Relaxed structures: Sr0.5Ca0.5ZrO3/PbTiO3 on KTaO3(001)

Each layer is strained to the substrate's lattice, and an alloy is one ordered cell. In a superlattice, the layers' middles were held while the interfaces relaxed.

Bulk Sr0.5Ca0.5ZrO3, strained in its (001) plane, started from a⁻a⁻c⁺ tilts (Sr0.5Ca0.5ZrO3), relaxed in r2SCAN:
{"group": "P2_1/m", "cell": {"a": 5.643, "b": 8.243, "c": 5.643, "beta": 90.0}, "sites": [["Ca", "2e", 0.0014, 0.25, 0.5349], ["O", "2e", 0.0696, 0.75, 0.0488], ["O", "2e", 0.4101, 0.75, 0.5037], ["O", "4f", 0.1947, 0.0541, 0.3053], ["O", "4f", 0.3051, 0.0303, 0.8047], ["Sr", "2e", 0.4934, 0.25, 0.0353], ["Zr", "2a", 0, 0, 0], ["Zr", "2d", 0.5, 0, 0.5]]}

Bulk Sr0.5Ca0.5ZrO3, strained in its (001) plane, started from a⁻a⁻c⁻ tilts (Sr0.5Ca0.5ZrO3), relaxed in r2SCAN:
{"group": "P2/c", "cell": {"a": 5.643, "b": 5.643, "c": 8.312, "beta": 90.07}, "sites": [["Ca", "2e", 0, 0.0134, 0.75], ["O", "2e", 0, 0.4295, 0.75], ["O", "2f", 0.5, 0.0513, 0.75], ["O", "4g", 0.1847, 0.1855, 0.0333], ["O", "4g", 0.3111, 0.3116, 0.4778], ["Sr", "2f", 0.5, 0.495, 0.75], ["Zr", "2c", 0, 0.5, 0], ["Zr", "2d", 0.5, 0, 0]]}

A superlattice of the two layers (6 Ca, 72 O, 11 Pb, 7 Sr, 11 Ti and 13 Zr atoms), relaxed in r2SCAN:
120
Lattice="5.643 0 0 0 5.643 0 0 0 48.1709" pbc="T T T"
O 4.064 1.135 0.036
O 4.463 4.055 0.08
O 0.193 5.556 1.912
Pb 2.85 0.197 1.999
O 2.661 2.661 1.975
Pb 5.619 3.091 1.961
Ti 0.023 0.147 3.848
O 4.231 1.31 3.785
O 4.248 4.137 3.756
Ti 2.815 2.951 3.899
O 1.437 1.319 4.018
O 1.415 4.147 3.99
O 2.978 2.738 5.834
Pb 0.003 3.021 5.849
O 5.501 5.541 5.829
Pb 2.827 0.18 5.858
O 1.41 1.411 7.662
O 1.411 4.233 7.662
Ti 0 0 7.774
Ti 2.821 2.821 7.774
O 4.232 1.41 7.886
O 4.233 4.232 7.886
O 0.147 0 9.718
Pb 2.841 0.001 9.718
O 2.675 2.821 9.718
Pb 5.624 2.822 9.718
O 4.232 1.41 11.55
O 4.233 4.232 11.55
Ti 0 0 11.662
Ti 2.821 2.821 11.662
O 1.41 1.411 11.774
O 1.411 4.233 11.774
O 5.496 0 13.605
Pb 0.019 2.821 13.605
O 2.968 2.822 13.605
Pb 2.802 5.642 13.605
O 1.42 1.328 15.433
O 1.393 4.149 15.442
Ti 5.631 0.137 15.545
Ti 2.826 2.955 15.547
O 4.236 1.358 15.641
O 4.222 4.18 15.648
Pb 2.8 0.263 17.477
O 2.667 2.7 17.488
Pb 0.012 3.095 17.479
O 0.141 5.539 17.493
O 4.205 1.34 19.344
O 4.218 4.183 19.308
Ti 2.83 2.977 19.448
Ti 5.622 0.155 19.451
O 1.383 1.36 19.587
O 1.431 4.198 19.563
Sr 2.825 0.117 21.313
Pb 5.642 2.941 21.319
O 3.034 2.802 21.366
O 5.405 5.522 21.367
O 1.057 1.76 23.246
O 1.772 4.596 23.254
Zr 2.806 2.814 23.488
Zr 0.02 5.627 23.484
O 3.91 1.094 23.617
O 4.537 3.927 23.901
O 0.364 0.254 25.53
Ca 0.03 2.619 25.504
O 2.348 2.849 25.533
Sr 2.866 5.461 25.51
O 4.565 3.904 27.14
O 3.919 1.09 27.342
Zr 2.841 2.825 27.587
Zr 0.002 5.639 27.587
O 1.727 4.536 27.83
O 1.109 1.717 28.015
Sr 2.786 0.202 29.633
O 3.34 2.801 29.636
Ca 0.017 3.019 29.624
O 5.247 5.363 29.635
O 1.099 1.723 31.238
O 1.722 4.541 31.434
Zr 0 0 31.684
Zr 2.821 2.821 31.684
O 3.921 1.102 31.934
O 4.544 3.92 32.13
O 0.393 0.276 33.745
Ca 5.635 2.625 33.745
O 2.314 2.843 33.745
Sr 2.859 5.444 33.745
O 4.544 3.92 35.359
O 3.921 1.102 35.556
Zr 0 0 35.806
Zr 2.821 2.821 35.806
O 1.722 4.541 36.055
O 1.099 1.723 36.252
Sr 2.784 0.199 37.866
O 3.329 2.8 37.866
Ca 0.008 3.018 37.866
O 5.25 5.367 37.866
O 1.099 1.72 39.463
O 1.713 4.543 39.667
Zr 5.638 0.007 39.921
Zr 2.813 2.825 39.917
O 3.92 1.111 40.173
O 4.533 3.93 40.376
O 0.39 0.294 41.98
Ca 5.606 2.639 42.001
O 2.286 2.85 41.967
Sr 2.851 5.445 41.973
O 4.509 3.957 43.601
O 3.902 1.12 43.766
Zr 5.635 0.024 44.025
Zr 2.785 2.823 44.013
O 1.709 4.57 44.265
O 1.052 1.767 44.483
Sr 2.774 0.162 46.107
O 3.287 2.795 46.051
O 5.285 5.452 46.112
Ca 5.626 3.046 46.189
O 1.176 1.511 47.732
O 1.479 4.378 47.808
Ti 5.6 0.072 47.998
Zr 2.813 2.886 48.061
